Relaxed point defects in TiNi2Si2 (I4/mmm)

Each is one defect in a periodic cell, named by the atoms that it adds and removes. Nearby atoms may have rearranged, and its site needn't be the most stable one. Unless it was free, the lattice is the bulk crystal's, which may come from another functional.

One interstitial H atom (HNi4Si4Ti2), relaxed in r2SCAN with the lattice free:
11
Lattice="3.6231 3.6187 0 -1.8125 1.8103 -4.9363 -7.2502 7.2413 -9.8725" pbc="T T T"
Ni -5.405 10.856 -12.305
Si -5.38 9.027 -10.986
Ti -7.212 7.244 -9.862
Si -5.415 5.521 -8.691
Ni -3.591 5.426 -7.412
Ni -1.78 7.235 -7.401
Si -3.615 3.635 -6.05
Ti -1.783 5.418 -4.926
H 0.033 5.425 -4.081
Si 0.045 3.52 -3.755
Ni 0.034 1.805 -2.353
